Relaxed structures from a DFT study of the aqueous equilibrium H2SO3 ⇌ HSO3⁻ + H⁺; ligand, in any protonation state: sulfite

They can include metastable forms and fragments. Learned potentials proposed many of the starting structures.

A dissolved species (2 H, 3 O and 1 S atoms, singlet), relaxed in B3LYP-D4 in a continuum of water:
6
pbc="F F F"
O 0.659 -0.073 1.151
S 0.383 -0.597 -0.358
O -0.68 -1.592 -0.306
O -0.409 0.702 -0.971
H -0.168 0.126 1.643
H 0.215 1.433 -1.158

A dissolved species (2 H, 3 O and 1 S atoms, singlet), relaxed in B3LYP-D4 in a continuum of water:
6
pbc="F F F"
O -0.964 -0.051 -0.996
S -0.651 0.072 0.593
O 0.602 1.106 0.584
O -0.124 -1.224 1.019
H -0.3 -0.595 -1.474
H 1.437 0.691 0.275

A dissolved species (2 H, 3 O and 1 S atoms, singlet), relaxed in B3LYP-D4 in a continuum of water:
6
pbc="F F F"
O -0.549 -0.078 -1.06
S -0.482 0.075 0.583
O 0.729 1.134 0.559
O 0.013 -1.201 1.089
H -1.253 -0.711 -1.306
H 1.542 0.78 0.136

A dissolved species (2 H, 3 O and 1 S atoms, singlet), relaxed in B3LYP-D4 in a continuum of water:
6
pbc="F F F"
O 1.393 -1.246 0.083
S 0.54 -0.177 -0.409
O -0.955 -0.833 -0.3
O 0.49 0.852 0.862
H -1.601 -0.318 -0.827
H 0.133 1.723 0.59

A dissolved species with 12 outer waters (26 H, 15 O and 1 S atoms, singlet), relaxed in B3LYP-D4 in a continuum of water:
42
pbc="F F F"
O -0.892 2.029 -2.039
S -0.571 2.002 -0.5
O 1.021 1.859 -0.463
O -1.08 0.694 0.022
H -0.495 1.214 -2.652
H 1.409 0.98 -0.902
O 1.428 -2.287 -0.038
H 1.249 -1.866 0.829
H 0.526 -2.344 -0.427
O -1.583 -1.901 -3.55
H -2.49 -1.661 -3.795
H -1.604 -2.037 -2.57
O -1.236 -1.969 -0.868
H -1.174 -1.01 -0.663
H -1.658 -2.35 -0.069
O -2.671 1.078 4.119
H -2.917 0.732 3.221
H -2.862 2.027 4.086
O -0.043 0.412 4.467
H 0.488 1.221 4.52
H -0.98 0.723 4.375
O 0.195 -0.883 2.069
H 0.184 -0.412 2.94
H -0.178 -0.245 1.428
O -3.281 0.023 1.668
H -2.6 0.382 1.062
H -3.012 -0.916 1.771
O 2.021 -0.167 -1.588
H 2.982 0.064 -1.682
H 1.935 -0.975 -1.012
O -2.016 -2.48 1.77
H -2.1 -3.25 2.351
H -1.17 -2.03 2.021
O 4.52 0.853 -1.763
H 4.208 1.777 -1.6
H 4.899 0.866 -2.655
O 0.07 0.244 -3.458
H 0.849 -0.063 -2.936
H -0.542 -0.538 -3.535
O 3.397 3.309 -1.137
H 2.496 2.997 -0.92
H 3.279 3.897 -1.899

A dissolved species with 12 outer waters (26 H, 15 O and 1 S atoms, singlet), relaxed in B3LYP-D4 in a continuum of water:
42
pbc="F F F"
O 0.261 -0.185 0.923
S 1.057 -0.091 2.322
O 1.31 1.47 2.441
O 2.376 -0.72 2.065
H 0.798 0.131 0.072
H 1.792 1.942 1.595
O 0.742 4.789 0.443
H 0.34 4.985 -0.417
H 0.029 4.345 0.97
O -1.002 3.342 1.981
H -1.461 2.751 1.338
H -0.317 2.766 2.367
O -3.864 -2.195 -0.477
H -4.069 -2.923 0.129
H -2.877 -2.207 -0.572
O -1.172 -1.993 -0.799
H -0.785 -1.501 -0.052
H -0.549 -2.75 -0.94
O 2.335 2.602 0.468
H 2.065 2.032 -0.289
H 1.803 3.439 0.377
O -4.413 0.292 0.521
H -4.664 0.207 1.453
H -4.257 -0.636 0.209
O -1.98 1.487 0.171
H -1.33 0.849 0.524
H -2.865 1.075 0.342
O 3.101 -1.239 -2.064
H 2.762 -1.757 -2.81
H 3.067 -1.851 -1.289
O -1.112 0.397 -2.309
H -1.165 -0.523 -1.969
H -1.522 0.916 -1.582
O 2.82 -2.749 0.216
H 2.657 -2.071 0.911
H 3.56 -3.285 0.538
O 1.373 0.634 -1.196
H 0.555 0.629 -1.757
H 1.995 -0.043 -1.581
O 0.699 -3.967 -1.081
H 1.451 -3.602 -0.557
H 0.457 -4.792 -0.635

A dissolved species with 12 outer waters (26 H, 15 O and 1 S atoms, singlet), relaxed in B3LYP-D4 in a continuum of water:
42
pbc="F F F"
O -1.608 0.374 -0.273
S -1.823 0.034 1.274
O -0.626 0.822 1.965
O -1.515 -1.414 1.421
H -0.739 -0.035 -0.731
H 0.318 0.724 1.513
O 0.718 0.427 -3.908
H 0.072 0.021 -4.507
H 0.451 1.38 -3.843
O -0.732 3.079 -0.938
H -1.112 2.213 -0.696
H -1.422 3.751 -0.719
O -2.58 5.027 -0.383
H -3.43 4.876 -0.827
H -2.808 5.092 0.558
O 0.302 -2.656 3.101
H -0.372 -2.145 2.599
H 0.23 -2.356 4.02
O -1.135 -3.851 -0.011
H -1.392 -2.996 0.387
H -0.921 -4.419 0.765
O 2.492 -1.951 1.529
H 2.366 -0.993 1.387
H 1.785 -2.196 2.167
O 1.325 -2.898 -0.839
H 1.776 -2.645 0.002
H 0.478 -3.32 -0.556
O -0.006 3.032 -3.575
H -0.269 3.089 -2.622
H 0.752 3.629 -3.665
O 1.642 0.715 0.821
H 1.811 1.684 0.677
H 1.402 0.369 -0.074
O 1.728 3.363 0.246
H 0.82 3.342 -0.146
H 1.655 3.935 1.025
O 0.503 -0.419 -1.369
H 0.579 -0.156 -2.327
H 0.785 -1.375 -1.272
O -0.336 -5.217 2.287
H -0.106 -4.359 2.716
H -1.061 -5.578 2.819

A dissolved species (1 H, 3 O and 1 S atoms, charge -1, singlet), relaxed in B3LYP-D4 in a continuum of water:
5
pbc="F F F"
O -1.27 -0.456 -0.599
S -0.031 0.013 0.026
O 0.261 -0.641 1.304
O 0.082 1.472 0.077
H 0.958 -0.388 -0.808

A dissolved species (1 H, 3 O and 1 S atoms, charge -1, singlet), relaxed in B3LYP-D4 in a continuum of water:
5
pbc="F F F"
O 1.364 0.576 -0.445
S 0.224 0.443 0.509
O -0.782 1.521 0.298
O -0.687 -0.874 -0.188
H -0.119 -1.665 -0.175

A dissolved species with 12 outer waters (25 H, 15 O and 1 S atoms, charge -1, singlet), relaxed in B3LYP-D4 in a continuum of water:
41
pbc="F F F"
O 1.022 0.5 -1.71
S 0.844 0.246 -0.24
O -0.027 1.342 0.33
O -0.253 -1.009 -0.195
H 0.243 -1.899 -0.324
O 0.958 -3.287 -0.391
H 1.913 -3.159 -0.619
H 0.934 -3.572 0.555
O 3.554 -2.829 -1.155
H 4.097 -2.513 -0.417
H 3.478 -2.055 -1.768
O 0.16 2.188 2.927
H 0.15 1.883 1.988
H 1.088 2.394 3.115
O -2.828 1.406 0.001
H -2.936 0.637 -0.601
H -1.867 1.385 0.202
O -0.793 0.04 4.325
H -0.447 0.844 3.86
H -1.625 0.325 4.732
O -2.293 3.312 -2.005
H -1.461 3.665 -1.616
H -2.627 2.71 -1.301
O -1.244 -1.842 2.357
H -0.985 -1.422 1.512
H -1.092 -1.155 3.05
O 0.578 -3.871 2.283
H 1.336 -3.645 2.842
H -0.069 -3.128 2.412
O -2.577 -0.744 -1.836
H -1.808 -0.989 -1.281
H -2.177 -0.129 -2.495
O -1.164 1.127 -3.367
H -0.371 0.946 -2.815
H -1.556 1.94 -2.969
O 3.171 -0.744 -2.889
H 2.42 -0.246 -2.486
H 3.904 -0.112 -2.924
O 0.138 3.908 -0.749
H 0.075 4.531 -0.009
H 0.138 3.018 -0.33

A dissolved species with 12 outer waters (25 H, 15 O and 1 S atoms, charge -1, singlet), relaxed in B3LYP-D4 in a continuum of water:
41
pbc="F F F"
O -0.25 -0.782 1.735
S -1.711 -1.083 1.531
O -2.471 0.211 1.47
O -1.796 -1.519 -0.089
H -1.233 -2.345 -0.242
O -0.171 -3.585 -0.577
H 0.487 -3.493 0.149
H 0.307 -3.204 -1.355
O 3.022 -1.303 -0.559
H 2.562 -0.449 -0.369
H 3.97 -1.103 -0.576
O 1.294 0.714 0.002
H 1.181 1.678 0.209
H 0.732 0.239 0.659
O -1.993 2.218 -2.455
H -1.394 1.437 -2.382
H -2.685 2.041 -1.774
O 3.092 -3.504 3.638
H 3.042 -4.471 3.674
H 2.58 -3.257 2.829
O 1.671 -2.764 1.394
H 1.006 -2.075 1.623
H 2.262 -2.314 0.747
O 0.747 3.305 0.611
H -0.015 3.111 1.206
H 0.336 3.7 -0.195
O -0.391 0 -2.029
H -1.001 -0.491 -1.436
H 0.277 0.35 -1.387
O -1.431 2.661 2.199
H -1.752 1.759 1.961
H -1.224 2.61 3.144
O -3.854 1.541 -0.512
H -3.354 1.034 0.17
H -4.222 2.299 -0.034
O 1.247 -2.232 -2.551
H 1.986 -1.973 -1.959
H 0.655 -1.447 -2.524
O -0.518 4.34 -1.625
H 0.071 4.573 -2.358
H -1.059 3.574 -1.96

A dissolved species with 12 outer waters (25 H, 15 O and 1 S atoms, charge -1, singlet), relaxed in B3LYP-D4 in a continuum of water:
41
pbc="F F F"
O 2.113 0.93 2.005
S 0.628 0.836 2.246
O -0.07 1.153 0.936
O 0.363 -0.784 2.416
H 0.556 -1.32 1.567
O -1.342 -3.82 -0.019
H -1.532 -4.037 -0.944
H -2.052 -3.177 0.252
O 0.634 -0.081 -1.453
H 1.591 0.134 -1.594
H 0.379 0.435 -0.653
O -3.175 -2.052 0.909
H -2.855 -2.003 1.841
H -3.041 -1.134 0.571
O 0.838 -2.215 0.259
H 0.739 -1.557 -0.472
H 0.087 -2.852 0.142
O 3.332 0.44 -1.583
H 3.5 -0.203 -0.855
H 3.315 1.305 -1.111
O -2.022 -1.854 3.433
H -2.453 -1.203 4.008
H -1.186 -1.424 3.145
O 3.467 -1.172 0.722
H 3.048 -0.437 1.224
H 2.722 -1.784 0.568
O -1.078 0.372 -3.517
H -0.588 0.787 -4.243
H -0.402 0.207 -2.81
O -0.369 3.415 -0.627
H 0.376 3.432 -1.246
H -0.173 2.667 -0.019
O -2.722 0.592 0.287
H -1.807 0.755 0.603
H -2.766 1.1 -0.557
O -2.518 2.195 -1.991
H -1.787 2.698 -1.565
H -2.055 1.582 -2.609
O 3.134 2.668 0.092
H 2.729 2.11 0.795
H 2.44 3.298 -0.154

A dissolved species with 12 outer waters (25 H, 15 O and 1 S atoms, charge -1, singlet), relaxed in B3LYP-D4 in a continuum of water:
41
pbc="F F F"
O 0.694 0.03 -2.336
S 1.216 0.734 -1.158
O 1.08 -0.046 0.077
O 0.699 2.103 -1.032
H 2.545 0.875 -1.361
O -2.917 -2.094 -0.843
H -2.706 -1.35 -1.466
H -3.068 -2.865 -1.411
O -2.219 -0.028 -2.464
H -2.31 0.808 -1.941
H -1.251 -0.138 -2.532
O -0.791 -1.644 3.35
H -0.052 -2.198 3.689
H -0.848 -1.897 2.399
O -2.17 2.296 -0.985
H -1.194 2.359 -1.009
H -2.371 2.066 -0.044
O 2.574 4.128 -0.486
H 1.82 3.527 -0.662
H 2.461 4.86 -1.111
O 4.468 2.232 -1.3
H 4.601 2.341 -2.253
H 3.869 2.972 -1.047
O -0.13 0.893 2.495
H 0.341 0.668 1.668
H -0.308 0.014 2.912
O 1.059 -4.251 1.362
H 0.623 -5.111 1.267
H 0.403 -3.59 1.027
O 1.348 -3.365 3.959
H 1.113 -4.074 4.576
H 1.278 -3.774 3.061
O -2.63 1.579 1.633
H -1.725 1.359 1.979
H -2.936 2.317 2.181
O 0.115 1.521 -4.703
H -0.846 1.638 -4.657
H 0.331 1.013 -3.895
O -0.628 -2.222 0.64
H -0.087 -1.466 0.333
H -1.449 -2.219 0.087

A dissolved species with 12 outer waters (25 H, 15 O and 1 S atoms, charge -1, singlet), relaxed in B3LYP-D4 in a continuum of water:
41
pbc="F F F"
O 0.533 -0.304 -1.62
S 0.911 0.449 -0.415
O 1.165 -0.421 0.742
O -0.031 1.533 -0.104
H 2.089 1.043 -0.719
O -0.69 -4.181 -0.958
H -1.328 -4.755 -0.507
H -1.191 -3.347 -1.161
O -0.899 -0.866 2.59
H -0.706 -1.786 2.898
H -0.172 -0.67 1.96
O -0.528 3.285 -2.297
H -0.55 2.577 -2.981
H -0.449 2.779 -1.462
O -0.434 1.016 -3.925
H 0.277 1.05 -4.583
H -0.061 0.497 -3.181
O 1.221 -3.284 0.821
H 0.556 -3.609 0.166
H 1.233 -2.313 0.708
O -0.763 1.235 4.327
H -0.806 0.417 3.77
H -0.038 1.074 4.95
O -0.125 -3.434 3.195
H 0.38 -3.473 2.341
H -0.831 -4.092 3.102
O 3.585 2.127 -1.642
H 3.045 2.886 -1.976
H 3.801 1.612 -2.434
O -1.89 -1.803 -1.515
H -2.314 -1.477 -0.684
H -1.083 -1.257 -1.605
O 2.027 4.254 -2.431
H 1.086 3.938 -2.427
H 2.19 4.548 -3.34
O -3.011 -0.876 0.834
H -2.289 -0.898 1.512
H -3.697 -1.468 1.177
O 0.019 3.052 2.324
H -0.244 2.43 3.038
H 0.011 2.513 1.51

A dissolved species with 12 outer waters (25 H, 15 O and 1 S atoms, charge -1, singlet), relaxed in B3LYP-D4 in a continuum of water:
41
pbc="F F F"
O -0.756 0.859 -0.456
S -0.188 2.082 0.134
O 1.248 1.97 0.399
O -0.956 2.57 1.279
H -0.31 3.025 -0.825
O -2.864 -0.71 0.74
H -2.642 -0.408 1.652
H -2.274 -0.159 0.191
O 2.879 1.199 -1.832
H 2.401 1.43 -1.012
H 2.642 0.259 -1.999
O 0.447 0.074 4.115
H 0.727 -0.449 4.881
H 1.066 -0.163 3.373
O 2.042 -0.354 1.968
H 1.568 -0.978 1.372
H 1.923 0.505 1.518
O -2.107 -2.491 -2.844
H -1.761 -3.141 -3.474
H -1.551 -1.685 -2.978
O -0.508 -0.223 -3.082
H -0.66 0.184 -2.205
H 0.362 -0.669 -2.977
O -1.746 -3.095 -0.142
H -2.22 -2.328 0.259
H -1.885 -2.971 -1.11
O 0.976 2.25 -3.633
H 0.364 1.489 -3.613
H 1.701 1.962 -3.033
O 1.922 -1.379 -2.335
H 2.386 -2.161 -2.669
H 1.509 -1.643 -1.472
O -2.086 0.558 3.079
H -1.808 1.319 2.535
H -1.247 0.265 3.501
O 0.574 -1.644 -0.005
H 0.124 -0.787 -0.153
H -0.174 -2.294 -0.002
O 0.428 2.892 3.835
H 0.479 1.936 4.049
H -0.023 2.904 2.971
